Relaxed surfaces of YZrAs2 (Fd-3m)

Miller indices refer to the conventional cell with roughly a = 11.2 Å. A slab's termination, or an adsorbate's site, needn't be the most stable one. Unless it was free, the lattice is the bulk crystal's, which may come from another functional.

A (100) slab (16 As, 8 Y and 8 Zr atoms), relaxed in r2SCAN:
32
Lattice="7.9532 0 0 0 7.9532 0 0 0 23.8408" pbc="T T F"
As 5.965 1.877 7.536
As 5.965 6.077 7.536
As 1.988 1.892 7.639
As 1.988 6.061 7.639
Y 0.004 3.977 7.791
Y 3.972 3.977 7.791
Zr 0.021 0 7.949
Zr 3.956 0 7.949
As 0.077 0 10.525
As 3.9 0 10.525
Zr 1.988 2.029 10.543
Y 5.965 2.004 10.502
Zr 1.988 5.924 10.543
Y 5.965 5.949 10.502
As 0.063 3.977 10.562
As 3.914 3.977 10.562
Y 0.016 0 13.339
Y 3.96 0 13.339
As 1.988 2.051 13.279
As 5.965 2.065 13.316
Zr 0.041 3.977 13.297
Zr 3.936 3.977 13.297
As 1.988 5.902 13.279
As 5.965 5.888 13.316
Zr 5.965 2.009 15.891
Zr 5.965 5.944 15.891
Y 1.988 1.993 16.05
Y 1.988 5.961 16.05
As 4.073 3.977 16.201
As 7.857 3.977 16.201
As 4.088 0 16.305
As 7.842 0 16.305
